Relaxed structures from a DFT study of Si on Al's site at the threading edge (a-type) dislocation in AlN (P63mc)

They can include metastable forms and reference structures, such as a clean host or a free molecule. Learned potentials proposed many of the starting structures, and made any amorphous part.

The defect in the perfect supercell (Al335N336Si, charge -1), relaxed in r2SCAN:
672
Lattice="17.088 -18.8346 0 20.1949 18.8346 0 0 0 9.9566" pbc="T T T"
N 17.088 -17.041 1.775
N 15.535 -14.354 1.881
N 18.641 -14.354 1.881
N 21.748 -14.351 1.883
N 10.874 -11.66 1.882
N 13.983 -11.662 1.882
N 17.088 -11.661 1.885
N 20.194 -11.661 1.882
N 23.302 -11.659 1.883
N 9.321 -8.969 1.882
N 12.428 -8.97 1.882
N 15.535 -8.969 1.883
N 18.641 -8.969 1.883
N 21.748 -8.969 1.882
N 24.855 -8.969 1.882
N 7.767 -6.278 1.882
N 10.875 -6.278 1.882
N 13.981 -6.278 1.882
N 17.088 -6.278 1.883
N 20.195 -6.278 1.883
N 23.302 -6.278 1.883
N 26.409 -6.278 1.883
N 29.516 -6.278 1.883
N 6.214 -3.587 1.882
N 9.321 -3.587 1.882
N 12.428 -3.587 1.883
N 15.535 -3.587 1.883
N 18.642 -3.587 1.883
N 21.748 -3.587 1.883
N 24.855 -3.588 1.883
N 27.962 -3.588 1.883
N 31.069 -3.587 1.883
N 1.551 -0.895 1.881
N 4.659 -0.896 1.885
N 7.767 -0.897 1.883
N 10.875 -0.897 1.883
N 13.981 -0.897 1.883
N 17.088 -0.896 1.883
N 20.195 -0.897 1.883
N 23.302 -0.897 1.883
N 26.408 -0.897 1.883
N 29.516 -0.897 1.883
N 32.624 -0.896 1.885
N 35.732 -0.895 1.881
N 3.104 1.795 1.881
N 6.212 1.794 1.882
N 9.32 1.794 1.882
N 12.428 1.794 1.883
N 15.535 1.794 1.883
N 18.642 1.794 1.883
N 21.748 1.794 1.883
N 24.855 1.793 1.883
N 27.963 1.793 1.882
N 31.071 1.793 1.882
N 34.179 1.795 1.881
N 7.768 4.484 1.883
N 10.875 4.484 1.883
N 13.981 4.484 1.883
N 17.088 4.484 1.883
N 20.195 4.484 1.883
N 23.301 4.484 1.883
N 26.408 4.484 1.883
N 29.515 4.484 1.883
N 32.623 4.484 1.883
N 9.321 7.175 1.883
N 12.428 7.175 1.883
N 15.535 7.175 1.883
N 18.641 7.174 1.883
N 21.748 7.174 1.883
N 24.855 7.175 1.883
N 27.961 7.175 1.882
N 10.874 9.866 1.883
N 13.981 9.866 1.883
N 17.088 9.865 1.883
N 20.195 9.865 1.883
N 23.302 9.865 1.882
N 26.408 9.866 1.882
N 15.535 12.557 1.882
N 18.641 12.556 1.883
N 21.748 12.556 1.882
N 24.855 12.557 1.882
N 17.089 15.249 1.882
N 20.195 15.248 1.883
N 23.301 15.249 1.882
Al 13.975 -15.244 2.479
Al 17.088 -15.23 2.465
Al 20.201 -15.244 2.479
Al 12.426 -12.554 2.473
Al 15.533 -12.551 2.475
Al 18.643 -12.551 2.475
Al 21.75 -12.554 2.473
Al 10.874 -9.865 2.472
Al 13.981 -9.864 2.472
Al 17.088 -9.863 2.473
Al 20.195 -9.864 2.472
Al 23.302 -9.864 2.472
Al 26.409 -9.865 2.472
Al 9.321 -7.175 2.472
Al 12.428 -7.175 2.472
Al 15.535 -7.174 2.472
Al 18.642 -7.174 2.472
Al 21.748 -7.175 2.472
Al 24.855 -7.175 2.472
Al 27.962 -7.175 2.472
Al 4.661 -4.485 2.472
Al 7.768 -4.485 2.472
Al 10.875 -4.484 2.472
Al 13.981 -4.484 2.472
Al 17.088 -4.483 2.472
Al 20.195 -4.484 2.472
Al 23.301 -4.484 2.472
Al 26.408 -4.484 2.472
Al 29.514 -4.485 2.472
Al 3.111 -1.797 2.475
Al 6.216 -1.795 2.473
Al 9.322 -1.794 2.472
Al 12.428 -1.794 2.472
Al 15.535 -1.793 2.472
Al 18.642 -1.793 2.472
Al 21.748 -1.793 2.472
Al 24.855 -1.794 2.472
Al 27.961 -1.794 2.472
Al 31.066 -1.795 2.473
Al 34.172 -1.797 2.475
Al 1.568 0.888 2.465
Al 4.665 0.895 2.475
Al 7.769 0.896 2.472
Al 10.875 0.897 2.472
Al 13.981 0.897 2.472
Al 17.088 0.897 2.472
Al 20.195 0.897 2.472
Al 23.301 0.897 2.472
Al 26.408 0.897 2.472
Al 29.514 0.896 2.472
Al 32.617 0.895 2.475
Al 35.715 0.888 2.465
Al 6.217 3.588 2.473
Al 9.322 3.588 2.472
Al 12.428 3.588 2.472
Al 15.535 3.587 2.472
Al 18.641 3.587 2.472
Al 21.748 3.587 2.472
Al 24.855 3.587 2.472
Al 27.961 3.588 2.472
Al 31.066 3.588 2.473
Al 7.769 6.279 2.472
Al 10.875 6.278 2.472
Al 13.981 6.278 2.472
Al 17.088 6.278 2.472
Al 20.195 6.278 2.472
Al 23.301 6.278 2.472
Al 26.408 6.278 2.472
Al 29.514 6.279 2.472
Al 12.428 8.969 2.472
Al 15.534 8.968 2.472
Al 18.641 8.968 2.472
Al 21.748 8.968 2.472
Al 24.855 8.969 2.472
Al 27.962 8.969 2.472
Al 13.981 11.659 2.472
Al 17.087 11.658 2.472
Al 20.195 11.658 2.472
Al 23.302 11.658 2.472
Al 26.409 11.66 2.472
Al 15.533 14.349 2.472
Al 18.64 14.347 2.473
Al 21.749 14.347 2.473
Al 20.195 17.034 2.479
N 17.088 -15.256 4.356
N 13.981 -15.247 4.376
N 20.195 -15.247 4.376
N 12.427 -12.556 4.372
N 15.535 -12.56 4.374
N 18.641 -12.56 4.373
N 21.749 -12.556 4.372
N 10.874 -9.865 4.372
N 13.982 -9.867 4.372
N 17.088 -9.866 4.372
N 20.195 -9.867 4.372
N 23.302 -9.865 4.372
N 26.409 -9.865 4.372
N 9.321 -7.175 4.371
N 12.428 -7.175 4.372
N 15.535 -7.175 4.372
N 18.642 -7.175 4.372
N 21.748 -7.175 4.372
N 24.855 -7.175 4.372
N 27.962 -7.175 4.372
N 4.66 -4.483 4.372
N 7.767 -4.484 4.372
N 10.875 -4.484 4.372
N 13.981 -4.484 4.372
N 17.088 -4.484 4.372
N 20.195 -4.484 4.372
N 23.301 -4.484 4.372
N 26.408 -4.484 4.372
N 29.515 -4.484 4.372
N 3.104 -1.791 4.373
N 6.214 -1.793 4.372
N 9.321 -1.793 4.372
N 12.428 -1.793 4.372
N 15.535 -1.793 4.372
N 18.642 -1.793 4.372
N 21.748 -1.793 4.372
N 24.855 -1.794 4.372
N 27.962 -1.794 4.372
N 31.069 -1.793 4.372
N 34.179 -1.791 4.374
N 1.546 0.901 4.356
N 4.657 0.898 4.373
N 7.766 0.897 4.372
N 10.874 0.897 4.372
N 13.981 0.897 4.372
N 17.088 0.897 4.372
N 20.195 0.897 4.372
N 23.302 0.897 4.372
N 26.409 0.897 4.372
N 29.517 0.897 4.372
N 32.626 0.898 4.374
N 35.737 0.902 4.356
N 6.214 3.588 4.372
N 9.322 3.588 4.372
N 12.428 3.588 4.372
N 15.535 3.587 4.372
N 18.641 3.587 4.372
N 21.748 3.587 4.372
N 24.855 3.587 4.372
N 27.961 3.587 4.372
N 31.069 3.588 4.372
N 7.768 6.279 4.372
N 10.875 6.278 4.372
N 13.981 6.278 4.372
N 17.088 6.278 4.372
N 20.195 6.278 4.372
N 23.301 6.278 4.372
N 26.408 6.278 4.372
N 29.515 6.279 4.372
N 12.428 8.969 4.372
N 15.534 8.968 4.372
N 18.641 8.968 4.372
N 21.748 8.968 4.372
N 24.855 8.969 4.372
N 27.962 8.969 4.372
N 13.981 11.66 4.372
N 17.088 11.659 4.372
N 20.195 11.659 4.372
N 23.302 11.659 4.372
N 26.408 11.66 4.371
N 18.641 14.35 4.372
N 21.748 14.35 4.372
N 15.535 14.351 4.372
N 20.195 17.041 4.376
Al 17.088 -17.041 4.954
Al 15.534 -14.35 4.961
Al 18.642 -14.35 4.961
Al 21.753 -14.347 4.962
Al 10.872 -11.658 4.961
Al 13.98 -11.658 4.962
Al 17.088 -11.657 4.961
Al 20.196 -11.658 4.962
Al 23.304 -11.658 4.961
Al 9.32 -8.968 4.961
Al 12.427 -8.968 4.961
Al 15.534 -8.967 4.961
Al 18.642 -8.967 4.961
Al 21.749 -8.968 4.961
Al 24.856 -8.968 4.961
Al 7.767 -6.278 4.961
Al 10.874 -6.278 4.961
Al 13.981 -6.277 4.961
Al 17.088 -6.277 4.961
Al 20.195 -6.277 4.961
Al 23.302 -6.278 4.961
Al 26.409 -6.278 4.961
Al 29.515 -6.279 4.961
Al 6.215 -3.588 4.961
Al 9.321 -3.588 4.961
Al 12.428 -3.587 4.961
Al 15.535 -3.587 4.961
Al 18.641 -3.587 4.961
Al 21.748 -3.587 4.961
Al 24.855 -3.588 4.961
Al 27.961 -3.588 4.961
Al 31.068 -3.588 4.961
Al 1.553 -0.898 4.96
Al 4.663 -0.898 4.961
Al 7.769 -0.897 4.961
Al 10.875 -0.897 4.961
Al 13.981 -0.897 4.961
Al 17.088 -0.897 4.961
Al 20.195 -0.897 4.961
Al 23.301 -0.897 4.961
Al 26.408 -0.897 4.961
Al 29.514 -0.897 4.961
Al 32.62 -0.898 4.961
Al 35.73 -0.897 4.961
Al 3.107 1.795 4.961
Al 6.216 1.795 4.962
Al 9.322 1.794 4.961
Al 12.428 1.794 4.961
Al 15.535 1.794 4.961
Al 18.641 1.794 4.961
Al 21.748 1.794 4.961
Al 24.855 1.794 4.961
Al 27.961 1.794 4.961
Al 31.067 1.795 4.962
Al 34.176 1.795 4.961
Al 7.77 4.486 4.961
Al 10.875 4.485 4.961
Al 13.982 4.484 4.961
Al 17.088 4.484 4.961
Al 20.195 4.484 4.961
Al 23.301 4.484 4.961
Al 26.407 4.485 4.961
Al 29.513 4.486 4.961
Al 32.618 4.487 4.962
Al 9.322 7.176 4.961
Al 12.428 7.175 4.961
Al 15.535 7.175 4.961
Al 18.641 7.174 4.961
Al 21.748 7.174 4.961
Al 24.855 7.175 4.961
Al 27.961 7.176 4.961
Al 10.875 9.866 4.961
Al 13.981 9.866 4.961
Al 17.088 9.864 4.961
Al 20.195 9.864 4.961
Al 23.302 9.865 4.961
Al 26.408 9.866 4.961
Al 15.534 12.556 4.961
Al 18.641 12.554 4.961
Al 21.749 12.554 4.961
Al 24.855 12.556 4.961
Al 17.088 15.245 4.962
Al 20.195 15.242 4.962
Al 23.302 15.245 4.962
N 17.088 -17.041 6.846
N 15.542 -14.357 6.868
N 18.634 -14.357 6.869
N 21.748 -14.351 6.862
N 10.874 -11.66 6.861
N 13.984 -11.663 6.862
N 17.088 -11.66 6.861
N 20.192 -11.663 6.863
N 23.302 -11.659 6.861
N 9.321 -8.969 6.861
N 12.428 -8.97 6.861
N 15.535 -8.969 6.861
N 18.641 -8.969 6.861
N 21.748 -8.97 6.861
N 24.855 -8.969 6.861
N 7.767 -6.278 6.861
N 10.875 -6.278 6.861
N 13.981 -6.278 6.861
N 17.088 -6.278 6.861
N 20.195 -6.278 6.861
N 23.301 -6.278 6.861
N 26.409 -6.278 6.861
N 29.516 -6.278 6.861
N 6.214 -3.587 6.861
N 9.321 -3.587 6.861
N 12.428 -3.587 6.861
N 15.535 -3.587 6.861
N 18.642 -3.587 6.861
N 21.748 -3.587 6.861
N 24.855 -3.588 6.861
N 27.962 -3.588 6.861
N 31.069 -3.587 6.861
N 1.551 -0.887 6.868
N 4.66 -0.897 6.861
N 7.767 -0.897 6.861
N 10.875 -0.897 6.861
N 13.981 -0.897 6.861
N 17.088 -0.896 6.861
N 20.195 -0.897 6.861
N 23.302 -0.897 6.861
N 26.408 -0.897 6.861
N 29.516 -0.897 6.861
N 32.623 -0.897 6.861
N 35.732 -0.886 6.869
N 3.097 1.791 6.868
N 6.21 1.793 6.863
N 9.32 1.794 6.861
N 12.428 1.794 6.861
N 15.535 1.794 6.861
N 18.642 1.794 6.861
N 21.748 1.794 6.861
N 24.855 1.794 6.861
N 27.963 1.793 6.861
N 31.073 1.793 6.863
N 34.186 1.791 6.869
N 7.768 4.484 6.861
N 10.875 4.484 6.861
N 13.981 4.484 6.861
N 17.088 4.484 6.861
N 20.195 4.484 6.861
N 23.301 4.484 6.861
N 26.408 4.484 6.861
N 29.515 4.484 6.861
N 32.623 4.484 6.862
N 9.321 7.175 6.861
N 12.428 7.175 6.861
N 15.535 7.175 6.861
N 18.641 7.174 6.861
N 21.748 7.174 6.861
N 24.855 7.175 6.861
N 27.962 7.175 6.861
N 10.874 9.866 6.861
N 13.981 9.866 6.861
N 17.088 9.865 6.861
N 20.195 9.865 6.861
N 23.302 9.865 6.861
N 26.408 9.866 6.861
N 15.535 12.558 6.861
N 18.641 12.556 6.861
N 21.748 12.556 6.861
N 24.855 12.558 6.861
N 20.195 15.248 6.862
N 17.09 15.251 6.863
N 23.3 15.251 6.862
Al 17.088 -15.259 7.434
Al 13.977 -15.245 7.448
Al 20.199 -15.245 7.447
Al 15.537 -12.555 7.448
Al 18.639 -12.555 7.448
Al 13.982 -9.865 7.45
Al 17.088 -9.863 7.45
Al 20.194 -9.865 7.45
Al 9.321 -7.175 7.45
Al 12.428 -7.175 7.45
Al 4.661 -4.484 7.45
Al 7.768 -4.485 7.45
Al 3.109 -1.792 7.448
Al 6.216 -1.795 7.45
Al 34.174 -1.792 7.448
Al 1.543 0.903 7.434
Al 4.66 0.894 7.448
Al 7.768 0.896 7.45
Al 29.515 0.896 7.45
Al 32.623 0.894 7.448
Al 35.74 0.903 7.434
Al 26.409 11.66 7.45
Al 15.534 14.35 7.45
Al 20.195 17.036 7.448
Al 12.426 -12.554 7.45
Al 21.75 -12.554 7.45
Al 10.874 -9.865 7.45
Al 23.302 -9.865 7.45
Al 26.409 -9.865 7.45
Al 15.535 -7.174 7.45
Al 18.642 -7.174 7.45
Al 21.748 -7.175 7.45
Al 24.855 -7.175 7.45
Al 27.962 -7.175 7.45
Al 10.875 -4.484 7.45
Al 13.981 -4.484 7.45
Al 17.088 -4.483 7.45
Al 20.195 -4.484 7.45
Al 23.301 -4.484 7.45
Al 26.408 -4.484 7.45
Al 29.515 -4.485 7.45
Al 9.322 -1.794 7.45
Al 12.428 -1.794 7.45
Al 15.535 -1.793 7.45
Al 18.642 -1.793 7.451
Al 21.748 -1.793 7.451
Al 24.855 -1.794 7.45
Al 27.961 -1.794 7.45
Al 31.067 -1.795 7.45
Al 10.874 0.897 7.45
Al 13.981 0.897 7.45
Al 17.088 0.897 7.451
Al 20.195 0.897 7.451
Al 23.302 0.897 7.451
Al 26.408 0.897 7.45
Al 6.216 3.588 7.45
Al 9.322 3.588 7.45
Al 12.428 3.588 7.45
Al 15.535 3.587 7.451
Al 18.641 3.587 7.451
Al 21.748 3.587 7.451
Al 24.855 3.587 7.45
Al 27.961 3.588 7.45
Al 31.066 3.588 7.45
Al 7.768 6.279 7.45
Al 10.875 6.279 7.45
Al 13.981 6.278 7.45
Al 17.088 6.278 7.451
Al 20.195 6.278 7.45
Al 23.301 6.278 7.45
Al 26.408 6.278 7.45
Al 29.514 6.279 7.45
Al 12.428 8.969 7.45
Al 15.534 8.968 7.45
Al 18.641 8.968 7.45
Al 21.748 8.968 7.45
Al 24.855 8.969 7.45
Al 27.962 8.969 7.45
Al 13.981 11.66 7.45
Al 17.087 11.658 7.45
Al 20.195 11.658 7.45
Al 23.302 11.658 7.45
Al 18.641 14.348 7.45
Al 21.749 14.348 7.45
N 13.982 -15.247 9.349
N 20.194 -15.247 9.348
N 10.875 -9.866 9.35
N 13.984 -9.87 9.35
N 20.192 -9.87 9.35
N 23.301 -9.866 9.35
N 9.321 -7.175 9.35
N 12.429 -7.176 9.35
N 4.658 -4.479 9.35
N 7.767 -4.483 9.35
N 10.875 -4.484 9.35
N 26.408 6.278 9.35
N 24.855 8.969 9.35
N 27.962 8.969 9.35
N 17.088 11.66 9.35
N 23.302 11.66 9.35
N 26.408 11.661 9.35
N 20.195 17.042 9.348
N 17.088 -15.357 9.382
N 12.429 -12.557 9.35
N 15.544 -12.575 9.35
N 18.632 -12.575 9.35
N 21.747 -12.557 9.35
N 17.088 -9.871 9.351
N 26.409 -9.865 9.35
N 15.535 -7.176 9.35
N 18.641 -7.176 9.35
N 21.748 -7.176 9.35
N 24.855 -7.175 9.35
N 27.962 -7.174 9.35
N 13.981 -4.484 9.35
N 17.088 -4.484 9.35
N 20.195 -4.484 9.35
N 23.301 -4.484 9.35
N 26.409 -4.484 9.35
N 29.516 -4.483 9.35
N 3.095 -1.776 9.35
N 6.209 -1.791 9.351
N 9.32 -1.793 9.35
N 12.428 -1.794 9.35
N 15.535 -1.793 9.35
N 18.642 -1.793 9.35
N 21.748 -1.794 9.35
N 24.855 -1.794 9.35
N 27.963 -1.793 9.35
N 31.073 -1.791 9.351
N 34.188 -1.776 9.35
N 4.639 0.899 9.35
N 7.762 0.897 9.35
N 10.873 0.897 9.35
N 13.981 0.897 9.35
N 17.088 0.897 9.35
N 20.195 0.897 9.35
N 23.302 0.897 9.35
N 26.41 0.897 9.35
N 29.521 0.897 9.35
N 32.644 0.899 9.35
N 1.458 0.952 9.381
N 35.825 0.952 9.382
N 6.213 3.587 9.35
N 9.321 3.587 9.35
N 12.428 3.587 9.35
N 15.535 3.587 9.35
N 18.641 3.587 9.35
N 21.748 3.587 9.35
N 24.855 3.587 9.35
N 27.962 3.587 9.35
N 31.07 3.587 9.35
N 7.767 6.278 9.35
N 10.875 6.278 9.35
N 13.981 6.278 9.35
N 17.088 6.278 9.35
N 20.195 6.278 9.35
N 23.301 6.278 9.35
N 29.516 6.278 9.35
N 12.428 8.969 9.35
N 15.534 8.969 9.35
N 18.641 8.968 9.35
N 21.748 8.968 9.35
N 13.982 11.661 9.35
N 20.195 11.66 9.35
N 15.537 14.355 9.35
N 18.641 14.352 9.35
N 21.748 14.352 9.35
Si 17.088 -17.041 9.95
Al 15.519 -14.356 9.948
Al 18.657 -14.356 9.948
Al 21.755 -14.346 9.94
Al 10.873 -11.658 9.939
Al 13.982 -11.662 9.939
Al 17.088 -11.66 9.943
Al 20.193 -11.662 9.939
Al 23.303 -11.658 9.939
Al 9.32 -8.968 9.939
Al 12.428 -8.97 9.939
Al 15.535 -8.969 9.94
Al 18.641 -8.969 9.94
Al 21.748 -8.969 9.939
Al 24.856 -8.968 9.939
Al 7.767 -6.278 9.939
Al 10.875 -6.278 9.939
Al 13.981 -6.278 9.939
Al 17.088 -6.278 9.939
Al 20.195 -6.278 9.939
Al 23.301 -6.278 9.939
Al 26.409 -6.278 9.939
Al 29.516 -6.278 9.939
Al 6.214 -3.587 9.94
Al 9.321 -3.588 9.939
Al 12.428 -3.587 9.939
Al 15.535 -3.587 9.939
Al 18.642 -3.587 9.94
Al 21.748 -3.587 9.94
Al 24.855 -3.588 9.939
Al 27.962 -3.588 9.94
Al 31.069 -3.587 9.94
Al 1.541 -0.907 9.948
Al 4.659 -0.896 9.943
Al 7.767 -0.897 9.94
Al 10.874 -0.897 9.939
Al 13.981 -0.897 9.94
Al 17.088 -0.897 9.94
Al 20.195 -0.897 9.94
Al 23.302 -0.897 9.94
Al 26.408 -0.897 9.94
Al 29.516 -0.897 9.94
Al 32.623 -0.896 9.943
Al 35.742 -0.907 9.948
Al 3.11 1.81 9.948
Al 6.211 1.794 9.939
Al 9.32 1.794 9.939
Al 12.427 1.794 9.939
Al 15.534 1.794 9.94
Al 18.641 1.794 9.94
Al 21.748 1.794 9.94
Al 24.855 1.794 9.939
Al 27.963 1.794 9.939
Al 31.072 1.794 9.939
Al 34.173 1.81 9.948
Al 7.769 4.485 9.94
Al 10.875 4.485 9.939
Al 13.981 4.484 9.94
Al 17.088 4.484 9.94
Al 20.195 4.484 9.94
Al 23.301 4.484 9.939
Al 26.408 4.484 9.939
Al 29.513 4.485 9.939
Al 32.616 4.488 9.94
Al 9.322 7.176 9.939
Al 12.428 7.175 9.939
Al 15.535 7.175 9.939
Al 18.641 7.174 9.939
Al 21.748 7.174 9.939
Al 24.855 7.175 9.939
Al 27.961 7.176 9.939
Al 10.875 9.866 9.939
Al 13.981 9.866 9.939
Al 17.088 9.865 9.939
Al 20.195 9.865 9.939
Al 23.302 9.865 9.939
Al 26.408 9.866 9.939
Al 15.535 12.558 9.939
Al 18.641 12.554 9.939
Al 21.749 12.555 9.939
Al 24.855 12.558 9.939
Al 17.09 15.25 9.939
Al 20.195 15.239 9.94
Al 23.3 15.25 9.939
